Relaxed point defects in Cd3TeS2 (Fdd2)

Each is one defect in a periodic cell, named by the atoms that it adds and removes. Nearby atoms may have rearranged, and its site needn't be the most stable one. Unless it was free, the lattice is the bulk crystal's, which may come from another functional.

One interstitial Cd atom (Cd37S24Te12), relaxed in r2SCAN+rVV10:
73
Lattice="0 0 12.1144 -12.8681 0 6.0572 0 -12.8701 6.0572" pbc="T T T"
S -0.169 -0.12 1.591
Cd -2.232 -0.315 3.014
Cd -1.993 -4.342 3.234
Te -6.39 -2.101 4.601
S -2.169 -6.422 4.678
S -2.154 -2.242 4.666
Cd -0.011 -6.643 6.031
Cd -4.316 -6.205 6.054
Cd -0.341 -10.909 6.164
Cd -8.677 -2.045 6.172
Cd -0.15 -2.013 6.18
Cd -4.14 -2.119 6.251
Te -4.255 -8.495 7.66
Te -8.545 -4.38 7.697
S -4.308 -4.241 7.657
S -8.417 -0.07 7.676
S -4.23 -0.002 7.656
Cd -6.421 -12.665 9.098
Cd -6.335 -0.291 9.064
Cd -1.948 -8.513 9.213
Cd -10.54 -8.345 9.178
Cd -2.302 -4.466 9.172
Cd -10.878 -4.369 9.199
Cd -6.522 -8.475 9.286
Cd -6.256 -4.33 9.292
Te -10.714 -10.778 10.579
S -6.325 -10.639 10.649
Te -2.164 -2.104 10.644
Te -2.077 -10.877 10.686
S -2.129 -6.471 10.699
S -10.722 -6.376 10.734
S -6.397 -6.41 10.741
S -6.42 -2.223 10.714
Te -10.706 -2 10.683
Cd -4.247 -6.69 12.106
Cd -0.04 -6.182 12.121
Cd -8.568 -6.115 12.072
Cd -8.244 -10.934 12.181
Cd -4.425 -2.026 12.249
Cd -4.354 -10.775 12.282
Cd -8.405 -2.061 12.289
Cd -10.727 -10.474 13.562
S -4.278 -8.663 13.713
S -12.843 -8.611 13.679
Te -8.546 -8.39 13.702
Te -12.842 -4.38 13.717
Te -4.246 -4.404 13.705
S -8.58 -4.182 13.714
S -0.019 -4.238 13.743
Te -0.029 -8.427 13.769
S -12.846 -0.036 13.796
S -8.563 -0.027 13.798
Cd -2.127 -12.676 15.126
Cd -10.709 -0.305 15.149
Cd -10.736 -12.594 15.183
Cd -6.567 -4.452 15.219
Cd -6.247 -8.515 15.295
Cd -2.319 -8.487 15.332
Cd -10.558 -4.291 15.318
Cd -10.855 -8.449 15.563
S -2.23 -10.662 16.686
Te -6.51 -10.87 16.755
S -6.423 -6.456 16.756
S -10.723 -2.221 16.797
S -10.706 -6.33 16.851
S -10.678 -10.587 16.996
Cd -8.519 -6.635 18.183
Cd -4.205 -10.85 18.279
Cd -12.771 -2.159 18.33
Cd -12.707 -10.835 18.422
Cd -8.707 -10.74 18.525
S -4.333 -12.864 19.791
S -8.505 -8.567 19.83

One interstitial Cd atom (Cd73S48Te24, charge +2), relaxed in r2SCAN+rVV10:
145
Lattice="-8.5787 -12.8701 6.0572 -8.5787 12.8701 -6.0572 4.2894 -12.8701 -12.1144" pbc="T T T"
S -4.278 -0.041 -16.523
Cd -6.447 -0.276 -15.15
Cd -2.305 -4.436 -15.026
Cd -6.261 -4.349 -14.957
S -6.405 -6.463 -13.522
S -2.156 -6.457 -13.517
S -6.434 -2.237 -13.533
Te -2.126 -2.084 -13.526
Te -6.413 2.016 -13.544
Cd -4.266 -6.685 -12.113
Cd -0.055 -6.175 -12.118
Cd -8.451 -6.135 -12.087
Cd -8.334 -10.949 -11.994
Cd 0.131 -10.894 -11.997
Cd -10.711 -8.618 -12.013
Cd -4.44 -2.038 -11.986
Cd -4.127 1.995 -11.956
Cd -4.415 -10.81 -11.923
Cd -8.401 -2.09 -11.92
Te 0.035 -8.495 -10.551
S -8.58 -12.902 -10.46
S -4.276 -12.894 -10.472
S 0.003 -12.898 -10.471
S -4.223 -8.673 -10.513
Te -4.265 -4.408 -10.507
S -8.568 -4.214 -10.481
S -8.562 -0.004 -10.487
S -4.282 -0.029 -10.47
Te -8.457 -8.506 -10.384
Cd -6.418 -13.133 -9.101
Cd -10.714 -12.68 -9.073
Cd -2.13 -12.658 -9.085
Cd -2.142 -0.262 -9.094
Cd -10.708 -0.246 -9.102
Cd -6.419 0.227 -9.095
Cd -2.292 -17.239 -9.007
Cd -6.314 -17.177 -8.942
Cd -2.22 -8.551 -8.9
Cd 2.253 -8.468 -8.9
Cd -6.553 -4.404 -8.943
Cd -1.984 -4.357 -8.887
Cd -10.535 -4.338 -8.867
Cd -6.58 4.316 -8.902
Cd -5.992 -8.473 -8.766
Cd -10.864 -8.544 -8.719
S -6.52 -19.294 -7.512
S -6.445 -15.092 -7.478
Te -2.125 -14.941 -7.455
Te -6.437 -10.865 -7.455
S -10.704 -10.71 -7.457
S -2.119 -10.678 -7.486
S -2.125 -6.458 -7.454
S -10.712 -2.211 -7.479
S -2.155 -2.23 -7.482
Te -6.413 -2.046 -7.47
Te -10.71 2.035 -7.495
S -6.417 2.196 -7.486
S -6.427 6.41 -7.458
S -2.135 -19.347 -7.413
S -10.705 -6.416 -7.41
S -6.418 -6.424 -7.421
Cd -4.493 -19.358 -6.061
Cd 0.018 -6.684 -6.058
Cd -8.572 6.66 -6.079
Cd -8.546 -6.676 -6.019
Cd -12.871 -6.197 -6.029
Cd -4.254 -6.193 -6.041
Cd -4.539 -23.792 -5.911
Cd -8.418 -14.972 -5.858
Cd -4.457 -14.864 -5.943
Cd -4.103 -10.858 -5.922
Cd -0.135 -10.783 -5.878
Cd -12.689 -2.114 -5.881
Cd -4.126 -2.11 -5.866
Cd -8.721 -2.023 -5.928
Cd -8.406 1.991 -5.942
Cd -4.443 2.071 -5.88
Cd -8.434 10.737 -5.875
Cd -8.722 -10.784 -5.832
S -4.257 -21.527 -4.491
S 0.027 -8.663 -4.464
Te -4.287 -8.489 -4.452
Te 0.026 -4.393 -4.459
S -4.287 4.202 -4.468
Te -8.574 4.37 -4.477
S -8.586 8.624 -4.456
Te -4.269 -17.202 -4.398
S -8.581 -17.097 -4.44
S -8.569 -12.885 -4.413
S -4.275 -12.873 -4.412
S -8.557 -8.659 -4.439
Te -12.865 -8.496 -4.45
Te -8.553 -4.384 -4.44
S -12.868 -4.218 -4.441
S -4.285 -4.226 -4.441
S -12.849 -0.008 -4.426
S -8.569 -0.011 -4.412
S -4.294 -0.016 -4.426
Cd -15.014 -0.478 -3.204
Cd -6.417 -12.64 -3.04
Cd -6.432 -0.27 -3.034
Cd -10.695 0.215 -3.033
Cd -2.161 0.195 -3.047
Cd -6.609 -17.276 -2.878
Cd -10.557 -8.465 -2.9
Cd -1.966 -8.466 -2.918
Cd -10.87 -4.428 -2.907
Cd -2.282 -4.429 -2.914
Cd -10.839 4.321 -2.864
Cd -6.276 4.401 -2.922
Cd -6.569 -8.541 -2.84
Cd -14.851 -4.381 -2.844
Cd -6.263 -4.352 -2.836
Te -15.009 1.968 -1.513
S -6.411 -19.302 -1.383
Te -6.414 -14.908 -1.404
Te -10.739 -10.843 -1.437
S -6.417 -10.668 -1.426
S -10.72 -6.443 -1.395
S -6.425 -6.449 -1.393
S -2.124 -6.447 -1.406
S -15.019 -2.24 -1.417
S -6.433 -2.233 -1.411
Te -10.697 -2.061 -1.418
Te -2.138 -2.069 -1.416
Te -6.446 2.032 -1.443
S -10.686 2.207 -1.427
S -2.167 2.192 -1.449
Cd -4.26 -6.689 -0.051
Cd -12.858 -6.701 -0.026
Cd -8.579 -6.194 -0.038
Cd -8.743 -14.908 0.106
Cd -8.422 -10.88 0.087
Cd -4.424 -10.806 0.145
Cd -4.446 -2.051 0.136
Cd -13.009 -2.04 0.111
Cd -8.41 -2.114 0.189
S -8.587 -12.877 1.635
S -4.225 -8.671 1.566
Te -8.64 -8.499 1.564
Te -12.881 -4.408 1.577
Te -4.261 -4.434 1.61
S -8.592 -4.249 1.608
Cd -6.282 -8.438 2.937
Cd -10.908 -8.55 3.199

One interstitial Cd atom (Cd73S48Te24, charge +1, atomic moments summing to 0.6 μB), loosely relaxed in r2SCAN+rVV10:
145
Lattice="-8.5787 -12.8701 6.0572 -8.5787 12.8701 -6.0572 4.2894 -12.8701 -12.1144" pbc="T T T"
S -4.355 -0.021 -16.563
Cd -6.484 -0.255 -15.143
Cd -2.299 -4.427 -15.044
Cd -6.278 -4.324 -14.956
S -6.428 -6.421 -13.506
S -2.138 -6.424 -13.506
S -6.448 -2.212 -13.524
Te -2.131 -2.083 -13.501
Te -6.428 2.034 -13.528
Cd -8.577 -6.126 -12.159
Cd -8.218 -10.925 -12.112
Cd -4.274 -6.661 -12.127
Cd -0.004 -6.183 -12.126
Cd 0.088 -10.845 -11.983
Cd -4.466 -2.009 -11.971
Cd -4.387 -10.765 -11.918
Cd -8.424 -2.073 -11.915
Cd -4.146 2.038 -11.935
Cd -10.735 -10.411 -10.706
S -8.52 -12.87 -10.5
S -4.269 -12.858 -10.486
S -0.02 -12.862 -10.481
S -4.27 -8.636 -10.511
Te 0.013 -8.473 -10.514
Te -8.556 -8.441 -10.506
Te -4.265 -4.385 -10.514
S -8.579 -4.209 -10.504
S -8.579 0.023 -10.482
S -4.285 0.001 -10.459
Cd -6.395 -13.12 -9.092
Cd -2.141 -12.613 -9.08
Cd -10.727 -0.205 -9.1
Cd -2.142 -0.233 -9.088
Cd -6.434 0.252 -9.097
Cd -2.299 -17.244 -8.974
Cd -10.719 -12.692 -9.023
Cd -6.575 -4.407 -8.969
Cd -6.275 -17.193 -8.901
Cd -6.213 -8.478 -8.91
Cd -2.281 -8.519 -8.9
Cd 2.305 -8.475 -8.941
Cd -10.568 -4.265 -8.916
Cd -1.983 -4.332 -8.896
Cd -6.598 4.362 -8.897
Cd -10.869 -8.369 -8.649
S -6.435 -19.292 -7.456
S -6.435 -15.078 -7.472
Te -2.132 -14.898 -7.468
Te -6.453 -10.84 -7.466
S -2.132 -10.639 -7.479
S -6.43 -6.432 -7.459
S -2.138 -6.428 -7.457
S -10.736 -2.168 -7.479
S -2.147 -2.207 -7.483
Te -6.421 -2.04 -7.498
Te -10.733 2.076 -7.486
S -6.422 2.229 -7.498
S -6.436 6.46 -7.46
S -2.144 -19.267 -7.442
S -10.703 -10.615 -7.395
S -10.705 -6.287 -7.349
Cd -4.292 -19.518 -6.082
Cd 0.009 -6.668 -6.073
Cd -4.286 -6.188 -6.073
Cd -8.583 6.694 -6.084
Cd -4.688 -23.759 -6.008
Cd -8.515 -6.636 -6.005
Cd -12.922 -6.149 -6.019
Cd -8.726 -2.006 -5.955
Cd -8.414 2.029 -5.957
Cd -4.443 -14.879 -5.925
Cd -4.126 -10.839 -5.931
Cd -0.151 -10.755 -5.872
Cd -12.713 -2.069 -5.871
Cd -4.136 -2.104 -5.89
Cd -4.446 2.107 -5.893
Cd -8.457 10.749 -5.89
Cd -8.395 -14.954 -5.848
Cd -8.71 -10.756 -5.802
S -4.256 -21.527 -4.471
S -8.585 -17.089 -4.453
S 0.012 -8.632 -4.457
Te -4.299 -8.468 -4.458
Te 0.017 -4.376 -4.467
S -4.301 -4.219 -4.464
S -4.308 0.001 -4.464
S -4.29 4.24 -4.483
Te -8.569 4.402 -4.484
S -8.592 8.648 -4.451
Te -4.28 -17.256 -4.449
S -8.566 -12.871 -4.402
S -4.287 -12.858 -4.42
S -8.553 -8.617 -4.423
Te -12.879 -8.446 -4.436
Te -8.554 -4.344 -4.432
S -12.878 -4.176 -4.429
S -12.87 0.029 -4.419
S -8.557 0.012 -4.445
Cd -15.014 -0.307 -3.074
Cd -6.433 -0.251 -3.055
Cd -10.691 0.226 -3.085
Cd -2.166 0.199 -3.102
Cd -6.413 -12.618 -3.027
Cd -6.594 -17.277 -2.903
Cd -10.562 -8.432 -2.897
Cd -1.985 -8.432 -2.917
Cd -10.874 -4.407 -2.905
Cd -2.301 -4.417 -2.934
Cd -10.854 4.404 -2.894
Cd -6.272 4.443 -2.925
Cd -6.568 -8.51 -2.823
Cd -14.868 -4.321 -2.842
Cd -6.261 -4.326 -2.834
Te -2.152 -2.047 -1.45
Te -15.024 2.073 -1.494
Te -6.454 2.059 -1.475
S -10.604 2.248 -1.507
S -2.268 2.222 -1.529
S -6.427 -19.305 -1.401
Te -6.415 -14.91 -1.424
Te -10.728 -10.809 -1.431
S -6.419 -10.644 -1.42
S -10.718 -6.415 -1.384
S -6.428 -6.415 -1.385
S -2.141 -6.416 -1.401
S -15.025 -2.201 -1.403
S -6.439 -2.199 -1.423
Te -10.696 -2.028 -1.438
Cd -12.868 -6.656 -0.029
Cd -4.273 -6.649 -0.023
Cd -8.579 -6.172 -0.013
Cd -8.731 -14.878 0.113
Cd -8.419 -10.842 0.11
Cd -13 -2.03 0.105
Cd -4.447 -2.009 0.118
Cd -4.438 -10.752 0.178
Cd -8.416 -2.084 0.184
S -8.568 -12.856 1.636
S -4.274 -8.624 1.596
Te -8.585 -8.47 1.591
Te -12.848 -4.383 1.6
Te -4.271 -4.373 1.604
S -8.589 -4.207 1.605
Cd -6.264 -8.351 3.109
Cd -10.893 -8.466 3.162
